Relaxed structures: amorphous Al47Hf29Si24 oxide

A learned potential made each cell by melting and quenching, and DFT then relaxed it at 0 K.

A cell of the glass, with its volume free (Al16Hf10O62Si9), relaxed in r2SCAN+rVV10:
97
Lattice="10.5824 0 0 0 10.5824 0 0 0 10.5824" pbc="T T T"
O 4.555 8.138 0.071
O 10.375 0.145 0.345
Hf 6.341 6.991 0.346
O 6.667 2.62 0.375
O 7.132 5.052 0.411
O 4.747 5.519 0.704
O 2.836 1.979 0.782
Hf 8.522 3.513 0.781
O 2.079 4.696 0.813
Hf 8.697 9.208 0.776
O 6.701 9.057 0.871
O 0.308 2.721 1.149
Al 3.122 6.076 1.125
O 3.191 10.067 1.243
Si 1.827 3.198 1.267
Al 5.049 9.693 1.261
O 8.106 7.21 1.51
O 0.123 6.708 1.813
Al 10.351 1.054 1.872
O 8.798 1.973 2.032
O 5.151 0.564 2.486
O 8.344 4.384 2.606
O 2.92 6.999 2.58
O 9.338 10.099 2.56
Hf 3.072 0.883 2.678
O 5.027 8.481 2.797
O 2.224 3.041 2.896
Al 8.096 6.127 2.902
O 1.028 0.593 3.153
Si 0.329 6.615 3.418
Si 3.568 8.132 3.48
O 1.218 5.28 3.649
O 6.608 6.311 3.733
O 2.896 9.603 3.815
O 7.538 0.965 3.927
Hf 8.513 2.897 3.968
Si 8.519 10.25 3.953
O 10.429 3.009 4.113
Si 1.279 3.752 4.082
O 9.423 6.264 4.101
O 0.799 8.017 4.074
Al 5.658 0.964 4.164
O 7.938 8.814 4.25
O 3.958 1.635 4.379
Hf 6.154 7.993 4.557
Hf 1.129 9.824 4.814
O 4.024 7.615 4.98
O 5.67 10.021 5.017
O 9.633 0.128 5.157
O 8.159 4.116 5.43
O 1.971 3.514 5.498
Al 2.988 2.121 5.745
O 6.214 1.891 5.758
Al 9.209 5.512 5.871
O 2.028 0.648 6.148
O 0.455 6.025 6.073
O 10.289 8.8 6.45
O 5.883 7.866 6.643
O 2.16 8.7 6.598
Al 4.005 8.152 6.731
O 8.173 6.576 6.79
Si 9.404 10.095 6.767
Hf 6.075 0.114 6.88
Al 0.802 7.552 6.929
O 4.054 2.711 6.963
O 5.787 5.316 6.983
O 7.858 9.889 7.016
Hf 6.022 3.362 7.263
O 4.29 9.888 7.299
O 9.957 4.252 7.363
Si 6.683 6.601 7.422
Al 0.99 4.988 7.474
Al 2.611 10.381 7.662
O 10.119 0.383 7.902
O 3.686 7.298 8.235
O 6.385 1.524 8.293
O 1.976 4.035 8.448
O 7.564 4.018 8.425
O 0.807 6.582 8.4
Al 3.288 2.974 8.533
Si 9.123 3.944 8.692
O 2.777 1.269 8.779
O 6.692 6.966 9.012
O 4.821 3.577 9.179
O 2.598 9.488 9.301
Al 9.585 0.796 9.504
O 9.313 2.527 9.51
Si 3.294 8.015 9.611
Al 6.5 1.12 10.002
O 9.624 4.898 9.979
O 8.007 0.162 10.052
O 9.713 8.135 10.054
Al 3.224 0.422 10.289
O 5.018 0.288 10.356
Hf 0.208 6.582 10.381
O 2.253 7.114 10.516
Al 5.691 4.122 10.578

A cell of the glass, with its volume free (Al16Hf10O62Si9), relaxed in r2SCAN+rVV10:
97
Lattice="10.5267 0 0 0 10.5267 0 0 0 10.5267" pbc="T T T"
O 1.724 4.068 0.065
Hf 10.303 5.065 0.101
O 6.715 10.217 0.177
O 3.731 5.808 0.288
O 8.218 5.013 0.437
O 6.821 7.307 0.429
O 10.068 7.347 0.444
O 6.459 2.35 0.472
O 4.08 3.102 0.587
O 4.035 0.05 0.854
Al 1.326 2.693 1.112
Al 6.362 8.79 1.186
O 10.217 3.307 1.326
Si 7.341 6.057 1.305
O 10.037 10.261 1.358
O 1.73 8.465 1.475
Hf 7.768 0.912 1.653
Al 4.443 6.378 1.745
Si 0.516 7.429 1.739
O 5.925 5.289 1.836
O 4.79 8.167 1.921
O 0.925 5.866 1.962
O 1.597 1.101 2.232
Hf 5.752 3.19 2.212
Hf 3.229 9.525 2.262
O 7.785 2.954 2.369
O 7.596 9.359 2.395
Si 0.177 0.354 2.705
O 6.04 1.129 2.67
O 1.853 3.324 2.743
O 8.052 6.582 2.651
Al 9.408 3.186 2.872
O 3.502 5.585 2.997
O 9.528 1.384 3.126
O 10.296 7.952 3.114
Al 8.487 8.117 3.322
O 4.062 2.702 3.406
Al 1.832 5.023 3.417
Si 2.567 1.955 3.519
O 3.469 0.465 3.7
O 0.759 10.023 3.93
O 10.11 4.275 3.996
O 2.907 8.279 3.97
O 6.081 3.504 4.259
Al 1.151 8.101 4.426
Hf 5.297 1.286 4.596
Hf 4.671 4.887 4.636
O 0.978 6.268 4.662
O 5.293 6.725 4.659
Al 4.436 8.207 4.903
O 5.486 9.676 4.851
O 1.76 1.834 4.987
O 2.662 4.349 5.006
O 8.352 8.634 5.005
Si 10.283 5.275 5.261
O 7.258 0.882 5.44
Al 0.975 0.213 5.654
O 8.951 6.048 5.668
Al 7.008 9.552 5.771
O 9.913 0.784 6.003
O 1.112 8.845 5.994
O 4.212 1.952 6.106
O 0.325 4.37 6.483
Al 8.394 7.48 6.45
Si 8.466 1.05 6.568
Hf 2.736 3.113 6.551
O 4.571 4.523 6.603
O 3.924 8.345 6.576
O 6.718 8.05 6.777
O 2.059 0.212 7.147
Al 2.423 8.983 7.177
O 8.574 2.449 7.407
O 7.913 10.286 7.458
Al 10.166 3.319 7.662
O 1.121 2.368 7.818
O 9.365 7.871 7.799
Al 5.231 8.046 7.767
Si 4.963 4.945 8.116
O 4.997 6.489 8.387
Si 1.624 0.98 8.649
O 6.325 1.497 8.707
O 3.596 4.182 8.737
O 6.294 4.254 8.692
O 2.145 8.248 8.672
O 5.354 9.502 8.675
O 0.386 10.278 8.944
Al 6.839 10.349 8.877
O 3.198 1.342 8.957
Hf 0.29 7.847 9.048
O 0.56 5.922 9.061
O 9.534 3.798 9.198
Hf 7.626 3.007 9.405
Hf 4.767 1.298 10.085
Al 10.209 0.542 10.325
O 8.666 1.307 10.271
O 1.107 1.552 10.275
Si 3.287 4.359 10.348

A cell of the glass, with its volume free (Al18Hf11O65Si8), relaxed in r2SCAN+rVV10:
102
Lattice="10.6096 0 0 0 10.6096 0 0 0 10.6096" pbc="T T T"
O 6.449 2.283 0.026
Hf 2.903 0.541 0.13
O 0.606 9.786 0.114
O 0.98 1.997 0.165
O 5.826 7.137 0.169
Al 7.428 6.349 0.365
O 3.733 9.413 0.433
Al 10.149 8.137 0.498
Al 2.321 6.55 0.624
O 6.403 9.954 0.595
O 7.808 4.707 0.962
Si 10.338 2.601 1.062
O 8.887 6.967 1.169
O 2.265 4.906 1.34
O 8.96 9.696 1.252
Si 3.179 3.526 1.384
O 4.4 1.216 1.745
O 10.445 4.056 1.778
O 3.42 7.158 1.796
Hf 4.865 8.593 1.804
Si 7.493 10 1.828
O 2.059 0.16 1.998
O 4.611 4.113 2.018
Al 9.201 5.371 2.064
O 0.398 8.338 2.134
Hf 0.112 10.423 2.115
O 9.915 1.605 2.23
Hf 5.897 2.274 2.448
O 7.247 0.819 2.56
O 2.391 2.816 2.616
Al 4.13 5.751 2.692
O 6.91 8.73 2.682
O 5.465 6.797 3.019
Al 1.24 4.547 3.059
O 10.603 5.966 3.125
O 7.887 5.611 3.338
Hf 3.117 0.912 3.5
O 4.205 9.567 3.615
O 2.763 5.529 3.767
Al 6.974 7.246 3.804
Hf 10.508 7.756 3.916
O 10.097 9.891 4.005
O 4.858 1.639 4.214
O 6.356 3.509 4.164
O 0.792 3.896 4.567
Si 7.353 4.718 4.602
O 8.611 7.704 4.603
O 1.565 1.058 4.71
O 1.537 7.733 5.081
Al 2.702 6.39 5.252
O 6.259 8.288 5.312
Al 4.615 9.167 5.335
Al 0.777 2.461 5.397
O 6.465 5.84 5.358
O 8.511 4.197 5.52
Al 9.876 0.084 5.561
Al 5.245 2.646 5.621
O 3.973 3.933 5.676
O 4.054 7.406 5.748
O 9.774 1.805 5.821
Al 7.894 8.509 5.948
O 6.958 1.833 6.172
O 3.201 9.926 6.236
O 8.172 10.213 6.157
Al 1.791 8.896 6.39
Al 8.462 2.842 6.547
Al 5.624 6.874 6.453
O 0.208 9.628 6.563
O 2.134 5.492 6.65
O 5.509 10.209 6.732
Si 2.833 3.973 6.831
Si 6.921 0.394 6.97
O 1.576 2.874 6.982
O 4.386 1.948 7.124
O 7.808 7.623 7.383
Al 3.862 0.327 7.644
O 10.191 6.44 7.721
O 1.758 8.209 7.991
O 6.543 3.399 8.081
O 9.115 3.373 8.082
O 5.317 6.733 8.115
O 3.469 4.194 8.285
O 10.221 0.821 8.392
Si 8.904 7.066 8.43
O 7.248 0.459 8.527
Hf 1.39 6.191 8.529
O 2.33 0.25 8.722
Hf 0.251 2.657 8.837
Hf 0.477 9.765 8.751
Hf 4.827 2.973 9.002
O 4.66 0.767 9.334
O 0.921 4.466 9.272
O 8.085 5.961 9.344
O 9.456 8.329 9.361
Si 4.959 6.259 9.596
Hf 7.725 3.784 9.656
O 3.337 6.413 9.793
O 5.535 4.771 9.947
Al 6.305 0.6 9.987
O 9.308 2.737 10.422
O 0.849 7.004 10.452
O 3.426 2.743 10.608

A cell of the glass, with its volume free (Al16Hf10O62Si9), relaxed in r2SCAN+rVV10:
97
Lattice="10.5933 0 0 0 10.5933 0 0 0 10.5933" pbc="T T T"
O 3.641 1.626 0.164
O 4.253 6.859 0.158
Al 1.359 9.704 0.166
O 0.208 8.453 0.32
O 7.604 3.895 0.443
Hf 5.771 5.423 0.419
Hf 0.09 6.61 0.546
O 9.557 2.093 0.734
O 1.1 0.821 0.768
Al 5.069 0.853 0.875
O 1.768 3.635 0.868
Si 9.136 3.65 0.909
Al 3.934 8.449 1.049
O 5.295 9.666 1.053
Al 2.251 2.011 1.276
O 1.662 6.177 1.619
Si 7.683 7.236 1.586
O 2.466 9.335 1.592
O 9.16 6.704 1.845
O 4.6 4.769 2.024
O 6.556 6.231 2.169
O 7.611 8.727 2.253
O 9.449 4.026 2.433
Hf 2.66 4.703 2.447
O 5.08 0.947 2.642
O 4.208 7.791 2.683
Al 6.229 10.049 2.659
O 2.812 2.617 2.816
O 10.511 9.572 2.839
O 7.767 0.402 3.074
Al 8.887 9.433 3.306
Hf 1.705 9.168 3.446
Al 3.898 1.629 3.846
Si 8.895 4.013 3.949
O 2.344 0.429 3.983
O 7.353 4.434 4.023
Hf 5.473 4.984 4.037
O 1.29 7.18 4.106
Si 4.708 8.18 4.165
O 5.847 9.283 4.174
O 3.113 5.201 4.332
O 9.065 2.446 4.445
O 4.917 3.112 4.385
Si 8.111 1.145 4.518
O 9.825 5.017 4.785
O 9.325 8.044 4.778
Al 10.408 6.623 4.883
O 3.315 8.634 4.933
O 5.001 6.79 4.982
O 8.977 10.394 4.991
O 6.894 1.355 5.486
O 0.85 9.505 5.514
O 3.95 1.218 5.616
Hf 2.707 6.755 5.572
Si 9.877 9.262 5.783
Hf 1.937 0.661 6.014
Hf 5.425 2.421 6.319
O 5.81 4.534 6.343
O 1.548 2.62 6.536
O 0.66 6.689 6.476
O 10.468 0.86 6.923
O 2.989 5.417 7.076
O 9.416 9.008 7.302
Al 2.54 3.769 7.415
O 7.181 6.735 7.355
O 3.433 7.89 7.614
Al 0.069 2.476 7.703
Si 6.461 5.282 7.652
O 2.609 10.443 7.659
O 3.952 2.703 7.758
O 0.414 4.268 8.002
Al 0.223 6.018 8.021
O 6.417 1.837 8.091
Al 9.436 0.057 8.208
O 7.429 4.272 8.431
Si 3.543 9.373 8.373
O 5.072 9.84 8.574
Hf 8.037 7.86 8.688
O 5.317 5.748 8.777
Al 6.399 0.301 8.947
O 9.248 1.821 8.855
Hf 3.375 6.371 8.939
O 7.85 9.929 8.852
O 9.58 6.765 8.992
O 2.836 4.21 9.247
O 0.989 2.339 9.337
O 1.377 6.139 9.423
Al 3.973 2.867 9.504
Al 6.973 2.91 9.535
O 0.016 10.464 9.532
Al 1.119 4.107 9.847
O 2.892 9.031 9.856
Si 10.499 1.386 10.192
O 5.367 3.613 10.167
O 6.452 1.246 10.469
O 7.263 7.184 10.548
O 10.119 4.569 10.57

A cell of the glass, with its volume free (Al18Hf10O65Si9), relaxed in r2SCAN+rVV10:
102
Lattice="10.7371 0 0 0 10.7371 0 0 0 10.7371" pbc="T T T"
Al 7.826 1.631 0.145
O 4.37 6.997 0.146
Si 6.028 7.036 0.204
O 8.016 3.537 0.317
O 6.461 8.567 0.251
O 1.532 0.87 0.435
O 1.963 6.384 0.356
O 9.782 5.39 0.689
Al 0.195 6.659 0.683
O 4.066 0.37 1.203
O 6.475 6.082 1.414
O 8.889 0.895 1.474
Si 9.144 4.145 1.452
O 6.601 1.362 1.566
Al 4.878 1.934 1.553
Al 3.116 7.017 1.575
O 10.236 3.002 1.679
O 2.734 8.741 1.732
Hf 0.284 1.156 1.81
O 5.385 3.605 1.759
Si 5.546 5.066 2.264
O 4.032 5.703 2.341
O 0.223 7.461 2.323
Al 3.837 9.961 2.442
Si 7.738 0.931 2.659
O 8.258 4.587 2.722
O 0.071 10.002 2.728
Al 1.476 8.763 3.04
O 5.169 9.036 3.038
O 1.513 1.946 3.202
O 7.694 10.071 3.158
O 4.614 1.49 3.319
O 1.097 4.663 3.387
O 7.463 7.652 3.433
Hf 9.461 8.591 3.505
O 2.504 7.059 3.591
O 5.901 5.414 3.847
Si 6.561 8.971 3.763
O 2.689 10.047 3.839
O 7.91 1.876 3.924
Al 7.798 5.802 3.894
Si 1.612 3.286 4.048
O 9.378 6.625 4.247
O 3.327 3.673 4.276
Hf 3.799 5.76 4.441
Hf 0.583 6.237 4.479
Si 4.348 2.355 4.626
O 0.584 8.343 4.599
Al 7.431 3.019 5.172
O 5.663 2.919 5.335
Si 2.856 10.608 5.35
O 7.955 4.715 5.361
O 6.52 9.161 5.363
O 9.311 9.27 5.435
O 3.248 1.472 5.501
O 1.002 3.154 5.531
O 2.176 5.693 5.786
O 1.358 10.693 6.078
O 4.481 6.599 6.177
Al 0.298 9.164 6.222
O 3.856 9.841 6.318
O 10.511 5.643 6.38
O 8.056 2.506 6.75
Al 8.771 5.492 6.745
Hf 7.824 8.893 6.793
O 1.741 8.315 6.851
O 7.584 6.832 6.987
Al 2.746 6.922 7.025
Hf 1.455 1.915 7.153
Al 1.24 4.743 7.209
O 10.314 1.248 7.465
O 2.711 3.54 7.518
O 7.876 10.663 7.638
O 4.881 1.689 7.729
O 10.046 9.107 7.826
Al 9.434 2.869 7.938
Hf 5.616 6.794 7.891
O 0.326 3.478 8.037
Hf 6.754 1.611 8.055
Hf 2.934 9.651 8.137
O 8.664 4.562 8.27
O 1.899 5.985 8.318
O 6.241 8.679 8.297
O 3.758 7.687 8.392
Al 9.383 0.261 8.532
O 2.439 0.898 8.617
Hf 4.234 3.24 8.792
O 4.402 5.313 8.85
O 6.323 3.414 9.002
O 8.694 1.858 9.265
Si 10.649 8.948 9.448
O 1.502 9.118 9.408
Al 7.534 4.545 9.634
Al 3.073 6.398 9.61
O 4.198 10.108 9.633
O 6.724 6.19 9.663
Al 5.904 9.72 9.788
O 6.687 0.569 9.886
O 9.87 10.255 10.012
O 10.214 7.621 10.178
Al 3.115 0.732 10.423
O 3.982 2.356 10.56
